Relaxed structures: Fm-3m NaI(100) on I-43d Bi4Si3O12(100)

5 cells of NaI(100) on 1 of Bi4Si3O12(100), with [031] along [001]; the film is strained by +1.5% and +1.5% in the plane and −0.4% along its normal. The learned potential PET-MAD placed the film on the substrate, for up to three pairs of terminations. DFT then relaxed up to 6 Å on each side of the interface, with the rest of the substrate held and the rest of the film rigid, and the same atoms of each slab alone.

The interface (32 Bi, 30 I, 30 Na, 96 O and 24 Si atoms), relaxed in r2SCAN+rVV10:
212
Lattice="10.2388 0 0 0 10.2388 0 0 0 53.76" pbc="T T F"
O 5.059 0.026 7.442
O 3.492 2.33 7.401
Si 4.612 1.431 8.102
O 4.052 5.006 8.549
O 1.182 4.825 8.666
Bi 3.845 8.925 8.669
Bi 1.823 2.095 8.915
O 5.817 2.278 8.857
O 9.797 1.547 9.301
Si 2.65 5.071 9.346
O 5.632 8.186 9.309
O 3.74 0.775 9.411
O 8.189 3.725 9.662
Bi 5.773 4.239 9.658
Bi 9.572 5.408 10.039
O 7.503 6.41 9.987
O 2.654 6.431 10.216
Si 9.009 2.445 10.338
O 2.712 3.661 10.301
Si 6.514 7.585 10.514
O 3.141 9.016 10.925
O 1.729 1.225 11.098
O 7.296 8.872 11.204
Bi 5.981 0.85 11.348
O 8.119 1.488 11.331
O 10.002 3.43 11.319
Bi 9.396 9.433 11.408
O 5.53 6.952 11.681
Si 2.539 0.011 11.809
O 5.628 3.016 11.785
O 9.674 7.285 11.844
Bi 3.343 6.974 12.143
Bi 1.866 3.362 12.314
O 1.183 5.471 12.446
O 3.84 4.78 12.575
O 3.794 0.629 12.677
O 1.363 9.544 12.731
Si 5.085 3.884 13.078
Si 0.015 6.396 13.081
O 6.462 0.614 13.46
O 8.897 9.624 13.46
O 6.337 4.734 13.689
O 9.021 5.505 13.689
Bi 8.508 3.389 13.904
Bi 6.85 6.85 13.904
O 4.505 2.945 14.292
O 0.614 7.294 14.292
Si 7.679 0 14.354
O 0.386 3.174 14.417
O 4.734 7.065 14.417
Bi 4.29 0.829 14.805
Bi 0.829 9.409 14.805
O 2.174 1.342 15.02
O 2.945 8.897 15.02
O 8.293 1.218 15.249
O 7.065 9.021 15.249
Si 1.28 2.56 15.634
Si 3.84 7.679 15.634
O 8.293 3.902 16.02
O 7.065 6.337 16.02
O 2.174 3.777 16.248
O 2.945 6.462 16.248
Bi 4.29 4.29 16.463
Bi 0.829 5.949 16.463
O 0.386 1.945 16.852
Si 7.679 5.119 16.914
O 4.734 8.293 16.852
O 4.505 2.174 16.976
O 0.614 8.065 16.976
Bi 8.508 1.73 17.364
Bi 6.85 8.508 17.364
O 6.337 0.386 17.579
O 9.021 9.853 17.579
O 6.462 4.505 17.808
O 8.897 5.734 17.808
Si 5.119 1.28 18.194
Si 0 8.959 18.194
O 3.777 4.505 18.579
O 1.342 5.734 18.579
O 3.902 0.386 18.808
O 1.218 9.853 18.808
Bi 1.73 1.73 19.023
Bi 3.389 8.508 19.023
O 5.734 2.174 19.411
O 9.624 8.065 19.411
O 9.853 1.945 19.536
Si 2.56 5.119 19.474
O 5.505 8.293 19.536
Bi 5.949 4.29 19.924
Bi 9.409 5.949 19.924
O 8.065 3.777 20.139
O 7.294 6.462 20.139
O 1.945 3.902 20.368
O 3.174 6.337 20.368
Si 8.959 2.56 20.753
Si 6.399 7.679 20.753
O 1.945 1.218 21.139
O 3.174 9.021 21.139
O 8.065 1.342 21.368
O 7.294 8.897 21.368
Bi 5.949 0.829 21.583
Bi 9.409 9.409 21.583
Si 2.56 0 22.033
O 9.853 3.174 21.971
O 5.505 7.065 21.971
O 5.734 2.945 22.096
O 9.624 7.294 22.096
Bi 1.73 3.389 22.484
Bi 3.389 6.85 22.484
O 3.902 4.734 22.699
O 1.218 5.505 22.699
O 3.757 0.624 22.946
O 1.329 9.643 22.914
Si 5.134 3.858 23.319
Si 0.023 6.413 23.327
O 6.52 0.699 23.682
O 8.859 9.51 23.694
O 6.359 4.817 23.828
O 9.061 5.535 24.008
Bi 8.477 3.419 24.123
Bi 6.833 6.898 24.063
O 0.328 3.06 24.521
O 0.694 7.315 24.514
Si 7.692 0.005 24.573
O 4.63 2.995 24.604
O 4.751 7.162 24.625
Bi 0.785 9.47 25.015
Bi 4.251 0.866 25.053
O 8.49 1.153 25.42
O 2.141 1.395 25.433
O 2.946 8.958 25.357
O 6.912 9.16 25.497
Si 1.302 2.757 25.789
O 2.274 4.018 25.945
Si 3.888 7.741 25.903
O 7.05 6.337 26.227
O 8.13 3.811 26.275
O 3.017 6.492 26.484
O 9.415 8.177 26.649
Bi 4.127 4.592 26.787
Bi 0.445 6.286 26.778
O 4.798 8.243 27.142
O 0.429 2.67 27.16
Si 7.594 5.065 27.21
Bi 8.814 1.768 27.491
Bi 6.951 8.191 27.462
O 0.106 0.137 27.763
O 8.868 5.705 28
O 6.341 4.681 28.105
Si 10.002 8.82 28.101
I 4.902 1.473 28.245
O 1.051 7.787 28.224
Na 1.641 1.61 28.883
Na 3.239 7.987 28.972
O 8.867 8.668 29.21
I 2.69 4.707 29.455
Na 9.077 6.509 30.144
Na 5.924 4.23 30.232
I 8.899 2.932 30.576
I 5.984 7.417 30.644
I 1.647 9.755 31.015
Na 8.669 9.958 30.985
I 9.639 6.321 33.458
I 5.53 4.044 33.55
I 7.607 0.067 33.833
Na 4.372 0.985 33.842
Na 8.65 3.166 33.808
Na 6.54 7.197 33.801
Na 2.477 5.223 33.877
Na 0.641 9.358 33.928
I 1.455 2.275 33.963
I 3.586 8.148 34.04
Na 7.618 0.075 37.036
I 4.546 1.099 37.036
Na 1.474 2.123 37.036
I 8.642 3.146 37.036
Na 5.57 4.17 37.036
I 2.498 5.194 37.036
Na 9.665 6.218 37.036
I 6.594 7.242 37.036
Na 3.522 8.266 37.036
I 0.451 9.29 37.036
I 7.618 0.075 40.214
Na 4.546 1.099 40.214
I 1.474 2.123 40.214
Na 8.642 3.146 40.214
I 5.57 4.17 40.214
Na 2.498 5.194 40.214
I 9.665 6.218 40.214
Na 6.594 7.242 40.214
I 3.522 8.266 40.214
Na 0.451 9.29 40.214
Na 7.635 0.08 43.418
I 4.551 1.097 43.357
Na 1.492 2.128 43.418
I 8.647 3.145 43.357
Na 5.588 4.175 43.418
I 2.503 5.193 43.357
Na 9.683 6.223 43.418
I 6.599 7.241 43.357
Na 3.54 8.271 43.418
I 0.456 9.288 43.357
Na 4.558 1.098 46.445
Na 8.654 3.146 46.445
Na 2.51 5.194 46.445
Na 6.606 7.242 46.445
Na 0.463 9.289 46.445
I 7.628 0.071 46.611
I 1.485 2.119 46.611
I 5.581 4.167 46.611
I 9.676 6.214 46.611
I 3.533 8.262 46.611

The strained slab of Fm-3m NaI(100) alone (30 I and 30 Na atoms), relaxed in r2SCAN+rVV10:
60
Lattice="10.2388 0 0 0 10.2388 0 0 0 30.24" pbc="T T F"
I 4.229 1.295 7.139
I 8.323 3.338 7.139
I 2.181 5.385 7.139
I 6.276 7.438 7.14
I 0.138 9.476 7.148
Na 7.289 0.268 7.307
Na 1.15 2.316 7.301
Na 5.251 4.375 7.301
Na 9.351 6.417 7.3
Na 3.206 8.466 7.307
Na 4.229 1.299 10.319
Na 8.322 3.341 10.322
Na 2.177 5.388 10.322
Na 6.28 7.438 10.322
Na 0.135 9.484 10.329
I 7.296 0.271 10.387
I 1.152 2.32 10.386
I 5.248 4.368 10.386
I 9.341 6.413 10.386
I 3.198 8.466 10.382
Na 7.289 0.274 13.526
I 4.218 1.298 13.526
Na 1.146 2.322 13.526
I 8.313 3.345 13.526
Na 5.241 4.369 13.526
I 2.17 5.393 13.526
Na 9.337 6.417 13.526
I 6.265 7.441 13.526
Na 3.194 8.465 13.526
I 0.122 9.489 13.526
I 7.289 0.274 16.704
Na 4.218 1.298 16.704
I 1.146 2.322 16.704
Na 8.313 3.345 16.704
I 5.241 4.369 16.704
Na 2.17 5.393 16.704
I 9.337 6.417 16.704
Na 6.265 7.441 16.704
I 3.194 8.465 16.704
Na 0.122 9.489 16.704
I 4.223 1.296 19.847
I 8.318 3.344 19.847
I 2.175 5.392 19.847
I 6.27 7.44 19.847
I 0.127 9.488 19.847
Na 7.307 0.279 19.908
Na 1.163 2.327 19.908
Na 5.259 4.375 19.908
Na 9.354 6.422 19.908
Na 3.211 8.47 19.908
Na 4.23 1.297 22.935
Na 8.325 3.345 22.935
Na 2.182 5.393 22.935
Na 6.278 7.441 22.935
Na 0.134 9.488 22.935
I 7.3 0.27 23.101
I 1.157 2.318 23.101
I 5.252 4.366 23.101
I 9.348 6.413 23.101
I 3.204 8.461 23.101
